Relaxed structures: Ima2 Ca2Al2O5(010) on R-3c Al2O3(01-12)

1 cell of Ca2Al2O5(010) on 3 of Al2O3(01-12), with [001] along [01-1-1]; the film is strained by −0.9% and −1.9% in the plane and +0.9% along its normal. The learned potential PET-MAD placed the film on the substrate, for up to three pairs of terminations. DFT then relaxed up to 6 Å on each side of the interface, with the rest of the substrate held and the rest of the film rigid, and the same atoms of each slab alone.

The interface (88 Al, 28 Ca and 160 O atoms), relaxed in r2SCAN+rVV10:
276
Lattice="0 5.1145 0 -14.2472 0 0 0 0 50.4" pbc="T T F"
O -11.106 1.017 7.271
O -6.357 1.017 7.271
O -1.608 1.017 7.271
O -10.264 3.575 7.273
O -5.515 3.575 7.273
O -0.766 3.575 7.273
Al -9.633 0.123 7.68
Al -4.884 0.123 7.68
Al -0.135 0.123 7.68
Al -11.737 2.68 7.68
Al -6.988 2.68 7.68
Al -2.239 2.68 7.68
O -13.317 1.597 8.186
O -8.568 1.597 8.186
O -3.819 1.597 8.186
O -12.803 4.154 8.186
O -8.053 4.154 8.186
O -3.304 4.154 8.186
Al -11.89 0.474 8.961
Al -7.141 0.474 8.961
Al -2.392 0.474 8.961
Al -14.229 3.032 8.962
Al -9.48 3.032 8.962
Al -4.731 3.032 8.962
O -11.137 2.291 9.411
O -6.388 2.291 9.411
O -1.639 2.291 9.411
O -10.233 4.849 9.411
O -5.484 4.849 9.411
O -0.735 4.849 9.411
O -12.609 0.562 10.687
O -7.86 0.562 10.687
O -3.111 0.562 10.687
O -13.511 3.118 10.688
O -8.762 3.118 10.688
O -4.013 3.118 10.688
Al -11.872 2.348 11.073
Al -7.122 2.348 11.073
Al -2.373 2.348 11.073
Al -9.499 4.905 11.074
Al -4.75 4.905 11.074
Al -0.001 4.905 11.074
O -10.418 1.233 11.781
O -5.669 1.233 11.781
O -0.92 1.233 11.781
O -10.953 3.791 11.781
O -6.203 3.791 11.781
O -1.454 3.791 11.781
Al -11.873 0.119 12.489
Al -7.124 0.119 12.489
Al -2.374 0.119 12.489
Al -9.498 2.676 12.489
Al -4.749 2.676 12.489
Al 0 2.676 12.489
O -12.6 1.909 12.844
O -7.851 1.909 12.844
O -3.102 1.909 12.844
O -13.52 4.466 12.844
O -8.771 4.466 12.844
O -4.022 4.466 12.844
O -11.145 0.206 14.19
O -6.396 0.206 14.19
O -1.647 0.206 14.19
O -10.225 2.763 14.19
O -5.476 2.763 14.19
O -0.727 2.763 14.19
Al -11.873 1.996 14.545
Al -7.124 1.996 14.545
Al -2.374 1.996 14.545
Al -9.498 4.553 14.545
Al -4.749 4.553 14.545
Al 0 4.553 14.545
O -13.327 0.881 15.253
O -8.578 0.881 15.253
O -3.829 0.881 15.253
O -12.793 3.438 15.253
O -8.044 3.438 15.253
O -3.295 3.438 15.253
Al -9.498 2.323 15.961
Al -4.749 2.323 15.961
Al 0 2.323 15.961
Al -11.873 4.881 15.961
Al -7.124 4.881 15.961
Al -2.374 4.881 15.961
O -11.145 1.556 16.316
O -6.396 1.556 16.316
O -1.647 1.556 16.316
O -10.225 4.114 16.316
O -5.476 4.114 16.316
O -0.727 4.114 16.316
O -13.52 2.411 17.662
O -8.771 2.411 17.662
O -4.022 2.411 17.662
O -12.6 4.968 17.662
O -7.851 4.968 17.662
O -3.102 4.968 17.662
Al -11.873 1.643 18.017
Al -7.124 1.643 18.017
Al -2.374 1.643 18.017
Al -9.498 4.201 18.017
Al -4.749 4.201 18.017
Al 0 4.201 18.017
O -10.42 0.531 18.701
O -5.661 0.525 18.72
O -0.924 0.529 18.714
O -10.958 3.086 18.71
O -6.193 3.078 18.727
O -1.457 3.093 18.718
Al -9.48 1.956 19.425
Al -0.003 1.972 19.409
Al -11.867 4.533 19.403
Al -7.11 4.521 19.443
Al -2.385 4.534 19.444
Al -4.763 1.967 19.462
O -12.606 1.213 19.805
O -7.836 1.189 19.799
O -3.126 1.192 19.819
O -13.524 3.779 19.804
O -8.763 3.751 19.779
O -4.007 3.751 19.838
O -0.777 2.035 21.05
O -10.203 2.025 21.097
O -11.121 4.614 21.058
O -6.368 4.569 21.116
O -5.446 2.012 21.179
O -1.677 4.659 21.15
Al -7.115 1.241 21.532
Al -11.809 1.299 21.505
Al -2.432 1.269 21.537
Al -9.459 3.8 21.49
Al -0.025 3.954 21.479
Al -4.723 3.81 21.561
O -8.591 0.133 22.227
O -12.744 2.73 22.238
O -8.026 2.702 22.205
O -13.289 0.21 22.26
O -3.29 2.688 22.335
O -3.762 0.146 22.432
Al -0.054 1.745 22.667
Al -11.719 4.187 22.727
Al -7.163 4.168 22.915
Al -9.494 1.641 22.98
Al -4.851 1.56 23.037
Al -2.278 4.127 23.049
O -0.65 3.393 23.107
O -6.446 0.731 23.24
O -10.23 3.363 23.171
O -11.132 0.738 23.291
O -5.493 3.406 23.254
O -1.411 0.844 23.437
O -8.903 1.529 24.662
O -7.429 3.643 24.849
O -2.55 3.844 24.816
O -4.88 1.659 24.951
Al -5.625 3.23 25.011
Ca -0.266 0.346 25.345
Ca -10.517 0.431 25.581
O -13.993 3.179 25.584
Ca -7.104 0.609 25.735
Al -9.02 2.998 25.722
O -10.865 3.206 25.751
Al -1.478 3.095 25.936
Ca -3.53 0.352 25.985
Al -12.446 2.791 26.277
O -12.572 1.018 26.43
O -5.242 4.048 26.478
O -1.706 1.66 26.872
O -8.854 4.472 26.975
O -8.861 1.951 27.179
O -1.643 4.273 27.253
O -12.48 3.615 27.853
Al -12.478 0.278 28.052
O -3.703 0.708 28.241
O -6.809 0.77 28.15
Ca -3.376 3.078 28.334
Ca -7.252 3.191 28.259
Al -8.742 0.624 28.421
Al -1.774 0.54 28.489
Ca -10.342 3.14 28.581
O -10.896 0.655 28.686
Ca -0.214 3.075 28.705
O -14.033 0.656 28.765
Al -5.291 0.344 28.858
O -5.293 3.739 29.262
O -1.892 1.877 29.801
O -8.678 4.419 29.759
O -8.711 1.856 29.861
O -1.911 4.417 29.854
O -5.301 1.143 30.453
Al -5.302 2.892 30.782
O -13.978 3.22 30.882
O -10.87 3.214 30.885
Ca -10.393 0.552 31.047
Ca -0.211 0.561 31.048
Al -8.865 3.145 31.191
Al -1.74 3.145 31.19
Ca -7.335 0.56 31.333
Ca -3.269 0.55 31.333
O -6.855 3.22 31.497
O -3.747 3.216 31.495
Al -12.425 2.892 31.598
O -12.425 1.143 31.928
O -9.019 1.861 32.538
O -1.589 1.861 32.538
O -9.018 4.42 32.563
O -1.587 4.42 32.563
O -12.425 3.7 33.174
Al -12.426 0.335 33.503
O -6.854 0.663 33.603
O -3.746 0.657 33.606
Ca -7.335 3.118 33.769
Ca -3.269 3.109 33.768
Al -8.864 0.588 33.911
Al -1.742 0.588 33.912
Ca -10.392 3.107 34.054
Ca -0.211 3.118 34.054
O -13.979 0.663 34.218
O -10.871 0.659 34.217
Al -5.301 0.335 34.319
O -5.301 3.7 34.649
O -8.711 1.862 35.284
O -1.895 1.863 35.284
O -8.712 4.419 35.259
O -1.896 4.418 35.259
O -5.301 1.143 35.895
Al -5.302 2.892 36.224
O -13.978 3.22 36.324
O -10.87 3.214 36.327
Ca -10.393 0.552 36.489
Ca -0.211 0.561 36.49
Al -8.865 3.145 36.633
Al -1.74 3.145 36.632
Ca -7.335 0.56 36.775
Ca -3.269 0.55 36.775
O -6.855 3.22 36.939
O -3.747 3.216 36.938
Al -12.425 2.892 37.04
O -12.425 1.143 37.37
O -9.022 1.84 37.933
O -1.582 1.841 37.933
O -9.02 4.398 38.042
O -1.585 4.398 38.043
O -12.426 3.71 38.624
Al -12.425 0.352 38.964
O -6.833 0.642 39.02
O -3.768 0.64 39.022
Ca -7.287 3.135 39.169
Ca -3.318 3.135 39.168
Al -8.863 0.594 39.345
Al -1.74 0.594 39.345
Ca -10.389 3.131 39.529
Ca -0.213 3.132 39.531
O -13.981 0.693 39.682
O -10.869 0.692 39.681
Al -5.301 0.363 39.794
O -5.303 3.73 40.13
O -8.629 1.908 40.545
O -1.977 1.909 40.544
O -8.706 4.46 40.834
O -1.897 4.461 40.838
O -5.303 1.207 41.384
Al -5.304 2.972 41.735
O -13.95 3.35 41.853
O -10.88 3.345 41.861
Ca -10.483 0.55 42.019
Ca -0.116 0.551 42.023
Al -8.681 2.967 41.957
Al -1.931 2.97 41.955
Ca -7.302 0.54 42.299
Ca -3.3 0.543 42.299
Al -12.419 2.782 42.392
O -6.876 3.342 42.412
O -3.731 3.342 42.411
O -12.422 1.152 42.84
O -8.933 1.694 43.14
O -1.669 1.702 43.139

The strained slab of Ima2 Ca2Al2O5(010) alone (28 Al, 28 Ca and 70 O atoms), relaxed in r2SCAN+rVV10:
126
Lattice="0 5.1145 0 -14.2472 0 0 0 0 32" pbc="T T F"
O -8.847 1.547 6.788
O -1.865 4.524 6.758
O -5.356 1.183 7.027
Ca -0.197 0.689 7.39
O -13.898 3.185 7.448
Al -5.517 2.778 7.529
O -10.806 3.272 7.536
Ca -10.433 0.451 7.673
Ca -7.277 0.477 7.888
Ca -3.46 0.458 7.9
Al -9.003 2.884 7.942
O -7.115 3.28 7.925
Al -1.373 3.386 7.958
Al -12.363 2.902 8.211
O -4.229 3.493 8.337
O -12.443 1.133 8.515
O -1.663 1.848 8.81
O -9.043 4.418 9.164
O -9.101 1.871 9.389
O -1.474 4.388 9.4
O -12.449 3.703 9.795
Al -12.46 0.347 10.119
O -6.815 0.69 10.209
O -3.692 0.686 10.282
Ca -3.305 3.117 10.349
Ca -7.343 3.115 10.403
Al -8.873 0.568 10.582
Al -1.76 0.572 10.604
Ca -10.434 3.126 10.757
Ca -0.16 3.104 10.79
O -10.938 0.634 10.916
O -13.986 0.74 10.872
Al -5.276 0.347 10.965
O -5.303 3.715 11.32
O -1.882 1.902 11.887
O -8.7 4.398 11.895
O -8.701 1.835 11.99
O -1.885 4.449 11.98
O -5.297 1.147 12.562
Al -5.297 2.896 12.892
O -13.973 3.225 12.991
O -10.865 3.219 12.994
Ca -10.388 0.556 13.156
Ca -0.206 0.565 13.157
Al -8.861 3.149 13.3
Al -1.736 3.149 13.3
Ca -7.33 0.565 13.442
Ca -3.264 0.554 13.442
O -6.85 3.225 13.606
O -3.743 3.221 13.605
Al -12.42 2.897 13.708
O -12.42 1.147 14.038
O -9.015 1.865 14.647
O -1.584 1.866 14.647
O -9.013 4.424 14.673
O -1.582 4.424 14.672
O -12.42 3.704 15.283
Al -12.421 0.339 15.613
O -6.849 0.667 15.712
O -3.741 0.661 15.715
Ca -7.33 3.122 15.878
Ca -3.264 3.113 15.877
Al -8.859 0.592 16.02
Al -1.737 0.592 16.021
Ca -10.387 3.112 16.163
Ca -0.206 3.122 16.163
O -13.974 0.667 16.327
O -10.866 0.663 16.326
Al -5.296 0.339 16.429
O -5.296 3.704 16.759
O -8.706 1.867 17.393
O -1.89 1.867 17.393
O -8.707 4.423 17.368
O -1.891 4.423 17.368
O -5.297 1.147 18.004
Al -5.297 2.896 18.334
O -13.973 3.225 18.433
O -10.865 3.219 18.436
Ca -10.388 0.556 18.598
Ca -0.206 0.565 18.599
Al -8.861 3.149 18.742
Al -1.736 3.149 18.741
Ca -7.33 0.565 18.884
Ca -3.264 0.554 18.884
O -6.85 3.225 19.048
O -3.743 3.221 19.047
Al -12.42 2.897 19.15
O -12.42 1.147 19.48
O -9.017 1.844 20.042
O -1.577 1.845 20.042
O -9.015 4.402 20.152
O -1.58 4.402 20.152
O -12.421 3.714 20.733
Al -12.421 0.356 21.073
O -6.828 0.646 21.129
O -3.764 0.644 21.131
Ca -7.282 3.139 21.278
Ca -3.313 3.139 21.277
Al -8.858 0.598 21.454
Al -1.735 0.599 21.454
Ca -10.385 3.135 21.638
Ca -0.208 3.136 21.64
O -13.977 0.698 21.792
O -10.864 0.696 21.79
Al -5.296 0.367 21.903
O -5.298 3.734 22.24
O -8.624 1.912 22.654
O -1.972 1.913 22.654
O -8.701 4.464 22.943
O -1.892 4.465 22.947
O -5.298 1.211 23.493
Al -5.299 2.976 23.845
O -10.875 3.35 23.97
O -13.945 3.354 23.962
Ca -10.478 0.554 24.128
Ca -0.111 0.556 24.132
Al -8.676 2.972 24.067
Al -1.926 2.974 24.064
Ca -7.297 0.544 24.408
Ca -3.295 0.548 24.408
Al -12.414 2.787 24.501
O -6.872 3.346 24.521
O -3.726 3.347 24.52
O -12.417 1.156 24.949
O -8.928 1.699 25.249
O -1.664 1.706 25.248
